Relaxed structures: Fm-3m Pd(111) on I41/amd LuVO4(100)

14 cells of Pd(111) on 2 of LuVO4(100), with [2-31] along [010]; the film is strained by −1.9% and −4.7% in the plane and +3.5% along its normal. The learned potential PET-MAD placed the film on the substrate, for up to three pairs of terminations. DFT then relaxed up to 6 Å on each side of the interface, with the rest of the substrate held and the rest of the film rigid, and the same atoms of each slab alone.

The interface (Lu24O96Pd84V24), relaxed in r2SCAN+rVV10:
228
Lattice="0 6.9453 0 -12.3897 0 0 0 0 48" pbc="T T F"
O -6.549 0.002 7.289
O -0.354 0.002 7.289
O -7.384 3.467 7.29
O -1.189 3.467 7.29
O -8.864 1.289 8.422
O -2.669 1.289 8.422
O -11.266 2.176 8.418
O -5.071 2.176 8.418
O -11.263 4.762 8.417
O -5.068 4.762 8.417
O -8.86 5.65 8.417
O -2.665 5.65 8.417
V -6.215 3.471 8.465
V -0.02 3.471 8.465
V -7.715 6.943 8.466
V -1.52 6.943 8.466
Lu -9.263 3.471 8.624
Lu -3.068 3.471 8.624
Lu -10.863 6.943 8.624
Lu -4.668 6.943 8.624
O -7.255 3.471 9.851
O -1.06 3.471 9.851
O -6.677 6.94 9.853
O -0.482 6.94 9.853
O -9.734 3.472 10.745
O -3.539 3.472 10.745
O -10.394 6.941 10.748
O -4.199 6.941 10.748
Lu -6.213 0.002 12.028
Lu -0.019 0.002 12.028
Lu -7.718 3.473 12.025
Lu -1.523 3.473 12.025
V -9.301 -0.001 12.058
V -3.106 -0.001 12.058
O -8.212 1.303 12.057
O -2.017 1.303 12.057
O -11.914 2.168 12.056
O -5.719 2.168 12.056
V -10.827 3.473 12.056
V -4.633 3.473 12.056
O -11.918 4.775 12.057
O -5.723 4.775 12.057
O -8.216 5.638 12.061
O -2.022 5.638 12.061
O -10.387 0 13.365
O -4.192 0 13.365
O -9.746 3.473 13.365
O -3.551 3.473 13.365
O -6.649 0 14.219
O -0.454 0 14.219
O -7.29 3.473 14.219
O -1.095 3.473 14.219
Lu -10.841 0 15.528
V -7.744 0 15.528
Lu -4.646 0 15.528
V -1.549 0 15.528
O -8.839 1.31 15.528
O -2.644 1.31 15.528
O -11.295 2.163 15.528
O -5.1 2.163 15.528
Lu -9.292 3.473 15.528
V -6.195 3.473 15.528
Lu -3.097 3.473 15.528
V 0 3.473 15.528
O -11.295 4.782 15.528
O -5.1 4.782 15.528
O -8.839 5.636 15.528
O -2.644 5.636 15.528
O -6.649 0 16.838
O -0.454 0 16.838
O -7.29 3.473 16.838
O -1.095 3.473 16.838
O -10.387 0 17.691
O -4.192 0 17.691
O -9.746 3.473 17.691
O -3.551 3.473 17.691
V -9.292 0 19.001
Lu -6.195 0 19.001
V -3.097 0 19.001
Lu 0 0 19.001
O -8.197 1.31 19.001
O -2.002 1.31 19.001
O -11.936 2.163 19.001
O -5.741 2.163 19.001
V -10.841 3.473 19.001
Lu -7.744 3.473 19.001
V -4.646 3.473 19.001
Lu -1.549 3.473 19.001
O -11.936 4.782 19.001
O -5.741 4.782 19.001
O -8.197 5.636 19.001
O -2.002 5.636 19.001
O -10.387 0 20.311
O -4.192 0 20.311
O -9.746 3.473 20.311
O -3.551 3.473 20.311
O -6.649 0 21.164
O -0.454 0 21.164
O -7.29 3.473 21.164
O -1.095 3.473 21.164
Lu -10.84 0.001 22.471
V -7.74 0 22.47
Lu -4.639 0.003 22.479
V -1.546 0.004 22.474
O -8.832 1.305 22.468
O -2.637 1.31 22.466
O -11.297 2.169 22.466
O -5.103 2.17 22.466
V -12.388 3.476 22.47
Lu -9.293 3.474 22.474
V -6.194 3.476 22.468
Lu -3.094 3.478 22.47
O -11.295 4.779 22.457
O -5.101 4.78 22.46
O -8.832 5.641 22.46
O -2.642 5.646 22.467
O -0.45 0.003 23.784
O -7.299 3.481 23.772
O -1.091 3.486 23.783
O -6.633 6.938 23.775
O -4.173 0.026 24.63
O -9.764 3.481 24.616
O -3.549 3.491 24.608
O -10.379 6.924 24.608
Lu -6.208 0.02 25.918
O -8.163 1.297 25.916
O -5.755 2.189 25.943
Lu -7.72 3.468 25.915
V -4.638 3.497 25.926
Lu -1.531 3.499 25.934
O -5.752 4.804 25.948
V -9.29 6.944 25.927
Lu -0.01 6.942 25.937
V -3.112 0.03 25.972
O -1.986 1.327 25.999
O -11.954 2.17 25.968
V -10.819 3.459 25.961
O -11.936 4.773 26.007
O -8.182 5.631 25.986
O -1.988 5.668 25.98
O -10.477 0.032 27.146
O -3.451 3.506 27.146
O -4.311 0.054 27.192
O -9.609 3.399 27.163
Pd -7.422 0.596 29.026
Pd -6.555 3.084 28.995
Pd -4.78 1.091 29.12
Pd -11.875 2.099 29.148
Pd -9.197 2.61 29.129
Pd -1.221 4.071 29.086
Pd -8.304 5.08 29.149
Pd -5.674 5.55 29.138
Pd -0.36 6.557 29.081
Pd -10.097 0.109 29.186
Pd -2.102 1.588 29.167
Pd -3.884 3.581 29.176
Pd -11.003 4.58 29.21
Pd -2.973 6.055 29.192
Pd -6.003 0.101 31.439
Pd -7.758 2.097 31.377
Pd -5.105 2.573 31.388
Pd -6.865 4.557 31.433
Pd -8.634 6.565 31.442
Pd -3.336 0.605 31.484
Pd -0.675 1.092 31.466
Pd -10.406 1.611 31.452
Pd -2.437 3.084 31.474
Pd -12.19 3.578 31.48
Pd -9.522 4.09 31.487
Pd -4.218 5.066 31.465
Pd -1.562 5.565 31.454
Pd -11.297 6.065 31.483
Pd -8.947 1.09 33.737
Pd -6.301 1.58 33.725
Pd -8.064 3.561 33.747
Pd -5.415 4.054 33.731
Pd -1.876 0.097 33.77
Pd -11.603 0.596 33.755
Pd -3.652 2.082 33.761
Pd -0.989 2.574 33.773
Pd -10.719 3.074 33.768
Pd -2.762 4.563 33.762
Pd -0.105 5.058 33.76
Pd -9.832 5.558 33.777
Pd -7.182 6.04 33.755
Pd -4.536 6.542 33.762
Pd -10.13 0.082 36.066
Pd -7.475 0.578 36.066
Pd -4.82 1.074 36.066
Pd -2.166 1.57 36.066
Pd -11.9 2.066 36.066
Pd -9.245 2.562 36.066
Pd -6.59 3.058 36.066
Pd -3.935 3.554 36.066
Pd -1.28 4.05 36.066
Pd -11.015 4.546 36.066
Pd -8.36 5.043 36.066
Pd -5.705 5.539 36.066
Pd -3.051 6.035 36.066
Pd -0.396 6.531 36.066
Pd -6.006 0.087 38.371
Pd -3.351 0.583 38.371
Pd -0.696 1.079 38.371
Pd -10.431 1.575 38.371
Pd -7.776 2.072 38.371
Pd -5.121 2.568 38.371
Pd -2.466 3.064 38.371
Pd -12.201 3.56 38.371
Pd -9.546 4.056 38.371
Pd -6.891 4.552 38.371
Pd -4.236 5.048 38.371
Pd -1.581 5.544 38.371
Pd -11.316 6.04 38.371
Pd -8.661 6.536 38.371
Pd -1.881 0.098 40.704
Pd -11.615 0.594 40.704
Pd -8.96 1.09 40.704
Pd -6.305 1.586 40.704
Pd -3.651 2.082 40.704
Pd -0.996 2.579 40.704
Pd -10.73 3.075 40.704
Pd -8.075 3.571 40.704
Pd -5.42 4.067 40.704
Pd -2.765 4.563 40.704
Pd -0.111 5.059 40.704
Pd -9.845 5.555 40.704
Pd -7.19 6.051 40.704
Pd -4.536 6.547 40.704

The strained slab of Fm-3m Pd(111) alone (Pd84), relaxed in r2SCAN+rVV10:
84
Lattice="0 6.9453 0 -12.3897 0 0 0 0 25.6" pbc="T T F"
Pd -10.092 0.086 7.021
Pd -7.437 0.582 7.022
Pd -4.782 1.078 7.021
Pd -2.127 1.574 7.023
Pd -11.862 2.07 7.023
Pd -9.207 2.566 7.023
Pd -6.552 3.062 7.024
Pd -3.897 3.558 7.023
Pd -1.242 4.054 7.024
Pd -10.977 4.55 7.025
Pd -8.322 5.047 7.025
Pd -5.667 5.543 7.025
Pd -3.012 6.039 7.022
Pd -0.357 6.535 7.021
Pd -5.989 0.126 9.339
Pd -3.335 0.621 9.338
Pd -0.68 1.118 9.339
Pd -10.414 1.614 9.339
Pd -7.759 2.111 9.34
Pd -5.104 2.606 9.339
Pd -2.449 3.102 9.34
Pd -12.184 3.598 9.341
Pd -9.529 4.094 9.341
Pd -6.874 4.591 9.342
Pd -4.219 5.086 9.34
Pd -1.564 5.583 9.339
Pd -11.299 6.079 9.338
Pd -8.644 6.575 9.34
Pd -1.884 0.159 11.642
Pd -11.618 0.655 11.642
Pd -8.963 1.152 11.643
Pd -6.308 1.647 11.643
Pd -3.653 2.143 11.642
Pd -0.998 2.639 11.644
Pd -10.733 3.136 11.644
Pd -8.078 3.632 11.644
Pd -5.423 4.127 11.644
Pd -2.768 4.623 11.644
Pd -0.113 5.12 11.643
Pd -9.848 5.617 11.643
Pd -7.193 6.112 11.644
Pd -4.538 6.608 11.642
Pd -10.154 0.186 13.95
Pd -7.499 0.682 13.95
Pd -4.844 1.178 13.95
Pd -2.189 1.674 13.95
Pd -11.924 2.17 13.95
Pd -9.269 2.666 13.95
Pd -6.614 3.162 13.95
Pd -3.959 3.658 13.95
Pd -1.304 4.154 13.95
Pd -11.039 4.651 13.95
Pd -8.384 5.147 13.95
Pd -5.729 5.643 13.95
Pd -3.074 6.139 13.95
Pd -0.419 6.635 13.95
Pd -6.03 0.191 16.256
Pd -3.375 0.688 16.256
Pd -0.72 1.183 16.256
Pd -10.455 1.68 16.256
Pd -7.8 2.176 16.256
Pd -5.145 2.672 16.256
Pd -2.49 3.168 16.256
Pd -12.225 3.664 16.256
Pd -9.57 4.16 16.256
Pd -6.915 4.656 16.256
Pd -4.26 5.152 16.256
Pd -1.605 5.648 16.256
Pd -11.34 6.144 16.256
Pd -8.685 6.641 16.256
Pd -1.904 0.202 18.589
Pd -11.639 0.698 18.589
Pd -8.984 1.194 18.589
Pd -6.329 1.69 18.589
Pd -3.674 2.186 18.589
Pd -1.02 2.683 18.589
Pd -10.754 3.179 18.589
Pd -8.099 3.675 18.589
Pd -5.444 4.171 18.589
Pd -2.789 4.667 18.589
Pd -0.135 5.163 18.589
Pd -9.869 5.659 18.589
Pd -7.214 6.155 18.589
Pd -4.559 6.651 18.589
